Relaxed structures from a DFT study of F on O's site in amorphous Ga-Zn oxide (Ga:Zn = 5:1)

They can include metastable forms and reference structures, such as a clean host or a free molecule. Learned potentials proposed many of the starting structures, and made any amorphous part.

A periodic cell (FGa60O101Zn12, charge +1), relaxed in r2SCAN:
174
Lattice="12.8622 0 0 0 12.8622 0 0 0 12.8622" pbc="T T T"
O 2.557 2.224 0.029
O 12.276 6.557 0.093
O 9.606 8.304 0.086
O 10.501 1.058 0.387
O 2.188 5.765 0.383
O 6.699 8.351 0.439
O 7.774 1.141 0.542
Ga 2.536 9.892 0.51
O 8.001 5.604 0.575
O 4.989 5.963 0.628
O 1.08 8.749 0.799
Ga 8.196 7.355 0.914
O 3.86 8.699 1.032
Ga 9.856 9.944 0.993
O 5.733 11.102 0.995
O 0.446 0.316 1.133
O 2.793 11.557 1.256
O 0.428 3.92 1.409
O 10.526 4.712 1.412
Ga 3.55 5.54 1.634
Ga 12.233 5.459 1.634
Ga 11.602 0.684 1.784
O 4.455 1.056 1.782
Ga 6.652 9.708 1.768
O 8.327 10.535 1.825
Ga 7.486 1.777 2.226
Zn 4.54 12.015 2.209
Zn 12.742 8.486 2.289
O 10.976 9.338 2.318
O 3.285 3.821 2.394
Ga 1.629 12.441 2.447
O 6.173 3.057 2.527
O 10.793 12.101 2.472
Ga 1.494 3.222 2.71
O 8.439 7.826 2.657
Ga 10.327 3.487 2.786
Ga 4.49 2.492 2.916
O 8.561 3.151 2.921
O 0.584 10.981 2.897
O 12.731 6.619 2.972
Zn 4.056 8.294 2.989
O 11.437 2.028 3.062
O 3.216 6.519 3.142
O 1.756 1.488 3.222
O 5.913 8.829 3.204
Zn 8.99 11.829 3.172
O 7.647 0.333 3.345
O 5.954 5.876 3.286
Ga 7.184 4.391 3.536
Ga 11.697 10.861 3.604
Ga 9.596 8.739 3.86
Ga 7.003 7.404 3.993
O 5.283 11.722 4.046
O 2.564 12.085 4.1
O 1.133 4.26 4.239
O 3.186 9.512 4.213
O 10.819 4.417 4.301
O 12.767 9.146 4.278
O 8.175 5.717 4.396
Ga 1.5 10.189 4.397
O 9.99 10.515 4.369
Ga 2.188 5.791 4.476
O 4.225 1.95 4.71
O 10.62 7.441 4.731
Ga 2.709 0.907 4.758
Ga 6.708 12.558 4.799
Zn 11.318 1.265 4.919
Ga 12.492 7.371 4.895
Ga 5.145 5.553 4.96
O 8.113 8.524 5.049
O 12.125 12.315 4.999
O 6.088 3.97 5.065
Ga 9.817 5.824 5.065
Ga 12.404 4.21 5.232
Ga 4.363 10.57 5.153
O 1.492 7.236 5.285
O 5.68 7.132 5.632
O 9.664 0.659 5.67
O 3.486 5.154 5.678
O 7.793 11.426 5.755
Ga 5.527 2.573 6.05
Zn 9.879 11.627 6.039
O 6.535 1.006 6.121
O 12.36 2.607 6.102
O 12.363 5.787 6.083
Ga 7.332 9.7 6.183
O 1.711 0.916 6.293
O 5.509 9.621 6.286
O 1.233 10.611 6.25
Ga 0.511 12.337 6.324
Ga 8.331 1.288 6.734
O 3.755 11.491 6.686
O 8.054 3.061 6.865
O 9.934 5.59 6.91
Ga 1.504 7.58 7.131
Ga 4.811 7.943 7.073
O 12.529 8.033 7.114
O 3.051 8.603 7.056
Ga 0.928 2.32 7.227
O 10.639 10.305 7.185
O 4.819 3.295 7.592
Ga 3.478 4.909 7.551
Ga 11.416 6.593 7.634
Zn 12.469 10.03 7.638
Ga 9.106 4.187 7.726
Ga 2.542 10.291 7.687
O 2.129 3.608 7.852
O 7.863 9.114 7.867
O 12.785 12.156 8.02
O 4.734 6.19 8.121
Ga 4.929 11.72 8.117
O 2.027 6.199 8.228
Ga 9.61 9.395 8.331
O 8.789 0.456 8.355
O 4.558 0.51 8.745
O 6.557 11.194 8.687
O 10.118 7.655 8.755
O 1.155 9.496 8.763
O 10.232 3.213 8.852
O 5.093 8.596 8.869
O 0.705 1.799 8.982
O 8.205 5.212 9.016
Ga 4.96 2.243 9.123
O 12.157 5.727 9.11
O 3.55 10.886 9.213
Ga 9.844 1.499 9.374
Ga 6.689 9.431 9.391
Zn 8.039 12.012 9.604
Ga 0.108 0.027 9.695
Ga 1.964 2.996 9.658
Ga 1.024 5.996 9.75
Ga 8.778 6.836 9.743
Ga 5.377 6.837 9.808
O 9.425 10.494 9.837
O 6.656 2.448 9.867
Ga 7.094 4.235 10.079
Zn 11.133 4.502 10.065
O 7.222 7.717 10.12
Zn 3.412 0.055 10.28
O 11.35 0.849 10.272
O 3.556 2.433 10.283
Ga 3.977 9.47 10.445
O 12.559 11.172 10.548
Ga 0.733 9.483 10.574
O 1.324 4.405 10.676
O 5.784 5.285 10.723
O 1.595 0.13 10.909
O 1.143 7.477 10.859
O 5.637 10.118 11.016
Ga 10.877 10.589 10.964
O 9.06 1.393 11.114
O 4.315 7.7 11.14
O 9.875 6.18 11.196
O 11.747 8.923 11.19
O 2.403 9.865 11.488
O 7.537 12.209 11.492
O 8.02 3.822 11.678
O 4.624 0.078 11.836
Ga 10.986 1.955 11.758
Ga 7.303 2.065 11.758
O 10.82 3.752 11.753
F 0.041 2.183 12.02
Ga 10.975 7.481 11.99
Ga 5.9 11.596 12.094
Ga 1.351 0.901 12.518
O 5.716 2.782 12.516
O 10.105 11.246 12.536
Ga 9.008 12.83 12.529
Zn 1.576 3.988 12.59
Ga 9.432 4.756 12.571
Zn 6.234 4.726 12.709
Ga 1.201 7.187 12.677
Ga 4.34 1.628 12.839
Ga 5.013 7.701 12.848

A periodic cell (FGa60O101Zn12, charge +1), relaxed in HSE06:
174
Lattice="12.8622 0 0 0 12.8622 0 0 0 12.8622" pbc="T T T"
O 2.56 2.219 0.014
O 12.273 6.563 0.088
O 9.613 8.304 0.093
O 10.516 1.038 0.369
O 2.198 5.772 0.365
O 6.704 8.348 0.44
Ga 2.537 9.885 0.511
O 7.795 1.159 0.551
O 8.013 5.614 0.558
O 4.992 5.969 0.637
O 1.09 8.738 0.797
Ga 8.203 7.358 0.914
O 3.869 8.706 1.032
Ga 9.85 9.943 0.995
O 5.746 11.105 0.995
O 0.451 0.319 1.139
O 2.79 11.541 1.27
O 0.443 3.938 1.41
O 10.533 4.695 1.399
Ga 3.545 5.545 1.627
Ga 12.227 5.458 1.62
Ga 11.601 0.681 1.78
O 4.445 1.06 1.788
Ga 6.65 9.702 1.764
O 8.326 10.512 1.841
Ga 7.496 1.776 2.238
Zn 4.544 12.014 2.208
Zn 12.736 8.494 2.277
O 10.975 9.35 2.315
O 3.291 3.824 2.386
Ga 1.629 12.434 2.449
O 10.796 12.104 2.477
O 6.179 3.038 2.562
Ga 1.502 3.234 2.708
O 8.45 7.809 2.658
Ga 10.325 3.491 2.786
Ga 4.488 2.494 2.915
O 8.562 3.155 2.925
O 0.582 10.983 2.912
O 12.706 6.622 2.955
Zn 4.053 8.302 2.994
O 11.418 2.022 3.052
O 3.208 6.522 3.127
O 1.754 1.503 3.216
O 5.92 8.81 3.192
Zn 8.992 11.817 3.171
O 7.65 0.325 3.345
O 5.963 5.865 3.32
Ga 7.19 4.38 3.563
Ga 11.696 10.865 3.603
Ga 9.597 8.737 3.859
Ga 7.014 7.396 3.986
O 5.277 11.726 4.059
O 2.557 12.101 4.099
O 1.141 4.273 4.233
O 3.185 9.526 4.218
O 10.829 4.422 4.292
O 12.777 9.135 4.269
O 8.185 5.709 4.405
Ga 1.495 10.186 4.403
O 10 10.508 4.369
Ga 2.217 5.784 4.474
Ga 2.696 0.921 4.747
O 4.214 1.96 4.707
O 10.621 7.442 4.727
Ga 6.712 12.552 4.798
Zn 11.317 1.262 4.92
Ga 12.494 7.353 4.854
Ga 5.183 5.549 5.003
O 8.108 8.526 5.038
O 12.132 12.316 5.003
O 6.106 3.963 5.093
Ga 9.827 5.824 5.067
Ga 12.411 4.219 5.223
Ga 4.356 10.579 5.166
O 1.487 7.212 5.273
O 9.666 0.653 5.684
O 3.507 5.159 5.681
O 5.698 7.129 5.665
O 7.788 11.412 5.745
Ga 5.517 2.559 6.045
Zn 9.873 11.616 6.04
O 6.543 1.008 6.107
O 12.372 2.621 6.092
O 12.349 5.798 6.065
Ga 7.321 9.689 6.176
O 1.234 10.612 6.25
O 1.704 0.921 6.283
O 5.502 9.614 6.28
Ga 0.518 12.335 6.325
Ga 8.333 1.289 6.734
O 3.751 11.473 6.707
O 8.071 3.057 6.868
O 9.941 5.589 6.91
Ga 1.499 7.556 7.109
Ga 4.803 7.942 7.081
O 12.541 8.026 7.131
O 3.038 8.588 7.064
Ga 0.927 2.318 7.223
O 10.638 10.312 7.207
O 4.816 3.277 7.588
Ga 3.475 4.907 7.551
Ga 11.418 6.6 7.631
Zn 12.472 10.026 7.628
Ga 9.107 4.192 7.723
Ga 2.535 10.274 7.696
O 2.133 3.603 7.842
O 7.862 9.124 7.861
O 12.796 12.168 8.018
O 4.72 6.183 8.135
Ga 4.914 11.706 8.142
O 2.016 6.187 8.217
Ga 9.603 9.397 8.336
O 8.776 0.471 8.363
O 10.108 7.656 8.748
O 6.548 11.182 8.692
O 4.568 0.499 8.761
O 10.23 3.211 8.842
O 1.146 9.523 8.776
O 5.091 8.587 8.87
O 0.706 1.808 8.975
O 8.21 5.205 9.021
Ga 4.963 2.236 9.118
O 12.155 5.732 9.106
O 3.547 10.865 9.219
Ga 9.839 1.506 9.373
Ga 6.682 9.421 9.381
Ga 1.961 3.003 9.644
Zn 8.028 12.011 9.601
Ga 0.098 0.03 9.693
Ga 1.02 6.002 9.742
Ga 8.778 6.833 9.737
Ga 5.376 6.837 9.81
O 9.422 10.493 9.841
O 6.644 2.458 9.88
Zn 11.14 4.488 10.046
Ga 7.095 4.236 10.083
O 7.222 7.714 10.102
Zn 3.404 0.095 10.295
O 11.349 0.871 10.261
O 3.546 2.423 10.26
Ga 3.979 9.472 10.457
Ga 0.728 9.5 10.578
O 12.543 11.182 10.557
O 1.331 4.409 10.661
O 5.793 5.29 10.722
O 1.578 0.14 10.912
O 1.136 7.477 10.854
O 5.637 10.122 11.016
Ga 10.868 10.589 10.97
O 9.062 1.401 11.114
O 4.329 7.707 11.145
O 9.873 6.193 11.194
O 11.745 8.931 11.197
O 2.399 9.857 11.494
O 7.524 12.239 11.494
O 8.016 3.823 11.679
O 10.809 3.752 11.738
Ga 10.979 1.959 11.754
Ga 7.304 2.071 11.767
O 4.617 0.076 11.851
F 0.03 2.189 12.034
Ga 10.973 7.486 11.987
Ga 5.898 11.598 12.093
Ga 1.34 0.91 12.519
O 5.717 2.776 12.528
O 10.079 11.242 12.534
Ga 9.006 12.839 12.523
Zn 1.592 3.994 12.58
Ga 9.434 4.762 12.557
Zn 6.234 4.733 12.703
Ga 1.197 7.186 12.667
Ga 4.342 1.625 12.85
Ga 5.017 7.702 12.855

A periodic cell (FGa60O101Zn12, charge -1), relaxed in r2SCAN:
174
Lattice="12.8622 0 0 0 12.8622 0 0 0 12.8622" pbc="T T T"
O 2.523 2.264 0.048
Ga 5.029 7.668 0.013
O 12.302 6.529 0.084
O 9.644 8.258 0.108
O 10.542 1.116 0.262
O 2.23 5.784 0.442
O 7.798 1.116 0.546
O 8.069 5.516 0.524
O 6.729 8.282 0.469
Ga 2.546 9.874 0.557
O 5.014 5.935 0.666
Ga 8.242 7.267 0.908
O 1.083 8.742 0.853
Ga 9.878 9.908 0.996
O 3.858 8.645 1.06
O 5.717 11.027 1.077
O 0.452 0.355 1.191
O 10.569 4.653 1.344
O 0.453 3.916 1.403
O 2.826 11.485 1.373
Ga 12.25 5.451 1.641
Ga 11.562 0.665 1.722
Ga 3.591 5.539 1.701
O 4.426 1.04 1.791
Ga 6.683 9.642 1.795
O 8.357 10.447 1.887
Ga 7.484 1.757 2.22
O 10.981 9.316 2.35
Zn 4.55 12.002 2.259
O 3.311 3.823 2.442
Zn 12.754 8.469 2.357
Ga 1.626 12.464 2.448
O 10.766 12.109 2.49
O 6.163 3.006 2.585
Ga 1.507 3.237 2.726
O 8.463 7.736 2.666
Ga 10.32 3.481 2.759
O 8.554 3.143 2.922
O 0.57 10.993 2.906
O 11.39 2.004 3.014
Ga 4.471 2.446 2.962
O 12.748 6.603 2.979
Zn 4.057 8.316 3.029
O 3.26 6.513 3.219
O 5.933 8.779 3.235
Zn 8.973 11.806 3.194
O 7.619 0.306 3.341
O 1.795 1.522 3.256
O 5.973 5.842 3.302
Ga 7.186 4.349 3.588
Ga 11.694 10.873 3.623
Ga 9.606 8.727 3.843
Ga 7.029 7.354 4.015
O 5.269 11.73 4.099
O 1.123 4.29 4.24
O 3.188 9.538 4.249
O 2.497 12.112 4.162
O 10.828 4.438 4.258
O 12.787 9.165 4.32
Ga 1.506 10.262 4.423
O 9.992 10.501 4.384
O 8.178 5.678 4.459
Ga 2.159 5.81 4.521
O 10.625 7.438 4.743
Ga 2.651 0.94 4.84
O 4.227 1.913 4.762
Ga 6.713 12.56 4.83
Zn 11.31 1.226 4.861
Ga 5.109 5.544 4.957
Ga 12.482 7.429 5.029
O 6.049 3.96 5.08
Ga 9.841 5.813 5.094
O 8.126 8.504 5.052
O 12.118 12.277 5.051
Ga 12.386 4.198 5.242
Ga 4.374 10.569 5.21
O 1.486 7.246 5.353
O 9.641 0.636 5.62
O 3.468 5.163 5.719
O 5.691 7.093 5.669
O 7.796 11.401 5.748
O 12.398 2.521 5.932
Ga 5.56 2.551 6.086
O 12.332 5.773 6.111
Zn 9.896 11.627 6.058
O 6.555 0.98 6.17
Ga 7.344 9.681 6.183
O 5.524 9.587 6.299
O 1.252 10.632 6.298
O 1.663 0.967 6.371
Ga 0.509 12.371 6.386
O 3.793 11.484 6.75
Ga 8.38 1.274 6.775
O 8.065 3.054 6.768
O 9.939 5.561 6.944
Ga 4.83 7.923 7.11
O 12.499 8.028 7.096
O 3.075 8.591 7.083
Ga 1.503 7.605 7.212
O 10.634 10.278 7.182
Ga 0.786 2.417 7.338
O 4.896 3.297 7.626
Ga 3.489 4.891 7.589
Ga 9.024 4.189 7.731
Ga 11.407 6.578 7.706
Zn 12.467 10.047 7.665
Ga 2.557 10.28 7.712
O 2.265 3.52 7.895
O 7.84 9.18 7.899
O 12.764 12.103 8.068
F 12.525 3.72 8.216
O 4.723 6.185 8.18
Ga 4.92 11.738 8.223
O 1.983 6.169 8.254
O 8.872 0.425 8.351
Ga 9.596 9.422 8.361
O 10.058 7.665 8.738
O 4.479 0.513 8.834
O 1.168 9.397 8.76
O 6.557 11.264 8.834
O 5.114 8.596 8.899
O 0.929 1.613 9.025
O 9.989 3.202 8.951
O 8.093 5.261 8.963
Ga 4.942 2.244 9.154
O 12.066 5.985 9.344
O 3.53 10.85 9.256
Ga 9.831 1.481 9.512
Ga 6.687 9.468 9.451
Ga 2.021 2.961 9.684
Zn 11.407 4.237 9.833
Ga 0.998 5.991 9.792
Ga 5.426 6.832 9.848
Ga 8.773 6.814 9.762
Zn 8.077 12.082 9.768
Ga 0.161 12.844 9.755
O 6.628 2.456 9.877
O 9.479 10.508 9.868
Ga 7.127 4.215 10.101
O 7.235 7.742 10.148
O 11.403 0.898 10.302
Zn 3.374 0.075 10.412
O 3.615 2.49 10.391
Ga 3.966 9.436 10.485
O 12.602 11.106 10.547
Ga 0.757 9.425 10.591
O 1.3 4.368 10.688
O 5.861 5.297 10.793
O 1.231 7.464 10.91
O 8.756 1.064 10.977
Ga 10.92 10.548 11.001
O 1.592 0.09 11.062
O 5.597 10.083 11.082
O 9.823 6.165 11.222
O 4.329 7.662 11.167
O 11.772 8.866 11.188
O 2.409 9.836 11.532
O 8.13 3.712 11.622
O 10.979 3.665 11.622
O 7.674 11.797 11.724
Ga 7.283 2.031 11.767
O 4.736 0.094 11.867
Ga 11.698 1.986 11.884
Ga 10.986 7.415 11.958
Ga 5.935 11.537 12.185
Ga 1.046 1.197 12.454
Ga 9.548 4.65 12.462
Ga 9.083 12.822 12.519
O 5.734 2.781 12.569
Zn 1.653 4.035 12.604
O 10.249 11.227 12.6
Ga 1.218 7.189 12.728
Ga 4.304 1.64 12.847
Zn 6.289 4.711 12.755

A periodic cell (FGa60O101Zn12, charge -1), relaxed in HSE06:
174
Lattice="12.8622 0 0 0 12.8622 0 0 0 12.8622" pbc="T T T"
Ga 4.313 1.639 0.009
O 2.531 2.258 0.033
Ga 5.033 7.673 0.017
O 12.297 6.539 0.09
O 9.649 8.266 0.116
O 10.553 1.102 0.258
O 2.237 5.783 0.415
O 8.08 5.531 0.516
O 6.733 8.284 0.468
O 7.812 1.135 0.558
Ga 2.545 9.869 0.555
O 5.019 5.946 0.678
Ga 8.247 7.276 0.906
O 1.096 8.728 0.852
Ga 9.874 9.914 1
O 3.869 8.659 1.056
O 5.728 11.033 1.076
O 0.454 0.356 1.199
O 10.572 4.643 1.342
O 0.462 3.935 1.408
O 2.822 11.473 1.379
Ga 12.24 5.454 1.638
Ga 11.562 0.661 1.722
Ga 3.582 5.543 1.687
O 4.423 1.044 1.805
Ga 6.68 9.639 1.792
O 8.354 10.433 1.894
Ga 7.492 1.754 2.237
Zn 12.749 8.479 2.345
O 10.977 9.324 2.349
Zn 4.551 11.998 2.259
O 3.316 3.827 2.433
Ga 1.621 12.452 2.447
O 10.772 12.104 2.49
O 6.169 2.99 2.621
Ga 1.515 3.249 2.723
O 8.469 7.73 2.664
Ga 10.318 3.481 2.76
O 8.554 3.147 2.924
O 0.569 10.985 2.913
O 11.369 1.996 3.01
Ga 4.469 2.452 2.966
O 12.715 6.611 2.974
Zn 4.054 8.32 3.03
O 1.796 1.537 3.248
O 3.234 6.525 3.185
O 5.937 8.761 3.222
Zn 8.979 11.795 3.19
O 7.627 0.299 3.347
O 5.975 5.831 3.345
Ga 7.192 4.339 3.611
Ga 11.695 10.874 3.625
Ga 9.608 8.723 3.842
Ga 7.041 7.348 4.004
O 5.264 11.736 4.114
O 1.135 4.302 4.234
O 2.485 12.123 4.155
O 10.834 4.439 4.252
O 12.797 9.153 4.312
O 3.189 9.551 4.251
Ga 1.504 10.257 4.425
O 10.001 10.494 4.384
O 8.191 5.675 4.457
Ga 2.196 5.802 4.514
O 10.622 7.438 4.74
Ga 2.636 0.95 4.826
O 4.213 1.921 4.76
Ga 6.72 12.553 4.832
Zn 11.311 1.222 4.867
Ga 5.165 5.533 5.02
Ga 12.485 7.405 4.983
O 8.121 8.506 5.039
O 12.131 12.275 5.048
O 6.079 3.944 5.113
Ga 9.85 5.811 5.095
Ga 12.395 4.203 5.228
Ga 4.37 10.575 5.222
O 1.483 7.218 5.338
O 9.649 0.626 5.641
O 3.495 5.168 5.718
O 5.718 7.089 5.712
O 7.79 11.383 5.742
O 12.413 2.531 5.916
Ga 5.542 2.529 6.079
O 12.317 5.776 6.09
Zn 9.886 11.61 6.058
O 6.568 0.985 6.157
Ga 7.333 9.666 6.18
O 5.516 9.579 6.293
O 1.254 10.63 6.294
O 1.657 0.966 6.358
Ga 0.516 12.365 6.386
Ga 8.387 1.278 6.778
O 8.101 3.053 6.77
O 3.788 11.466 6.767
O 9.942 5.566 6.944
Ga 4.824 7.921 7.119
O 12.509 8.019 7.091
O 3.063 8.571 7.085
Ga 1.495 7.58 7.183
O 10.631 10.283 7.204
Ga 0.787 2.412 7.327
O 4.886 3.273 7.617
Ga 3.477 4.894 7.588
Ga 9.036 4.195 7.735
Ga 11.408 6.586 7.695
Zn 12.469 10.042 7.653
Ga 2.549 10.257 7.716
O 2.261 3.522 7.881
O 7.842 9.18 7.894
O 12.774 12.107 8.065
F 12.528 3.712 8.204
O 1.974 6.163 8.243
O 4.708 6.172 8.194
Ga 4.901 11.716 8.248
O 8.857 0.443 8.367
Ga 9.59 9.42 8.367
O 10.055 7.666 8.736
O 1.155 9.411 8.768
O 6.547 11.242 8.83
O 4.5 0.498 8.851
O 5.116 8.578 8.899
O 0.927 1.616 9.012
O 9.993 3.206 8.953
O 8.102 5.257 8.971
Ga 4.948 2.236 9.146
O 12.068 5.979 9.324
O 3.528 10.811 9.25
Ga 6.682 9.454 9.442
Ga 9.825 1.492 9.521
Ga 2.009 2.967 9.665
Ga 0.152 12.85 9.75
Zn 11.411 4.236 9.829
Ga 0.993 5.997 9.783
Ga 8.776 6.815 9.759
Zn 8.065 12.076 9.754
O 6.615 2.47 9.892
Ga 5.422 6.831 9.851
O 9.475 10.502 9.873
Ga 7.127 4.22 10.105
O 7.237 7.738 10.137
O 11.404 0.918 10.296
Zn 3.371 0.158 10.431
O 3.597 2.467 10.359
Ga 3.965 9.437 10.498
Ga 0.75 9.44 10.59
O 12.587 11.115 10.551
O 1.302 4.372 10.671
O 5.864 5.303 10.793
O 1.217 7.462 10.904
O 8.763 1.096 10.992
Ga 10.912 10.552 11.006
O 1.578 0.1 11.056
O 5.595 10.087 11.081
O 9.826 6.182 11.225
O 4.339 7.669 11.172
O 11.771 8.877 11.199
O 2.401 9.826 11.536
O 8.122 3.729 11.628
O 10.975 3.671 11.622
O 7.653 11.844 11.71
Ga 7.288 2.047 11.781
O 4.726 0.098 11.889
Ga 11.691 1.993 11.885
Ga 10.986 7.427 11.965
Ga 5.929 11.541 12.182
Ga 1.048 1.194 12.459
Ga 9.55 4.661 12.457
Ga 9.077 12.837 12.512
O 5.735 2.783 12.581
Zn 1.653 4.031 12.592
O 10.22 11.227 12.596
Ga 1.214 7.185 12.717
Zn 6.293 4.725 12.75
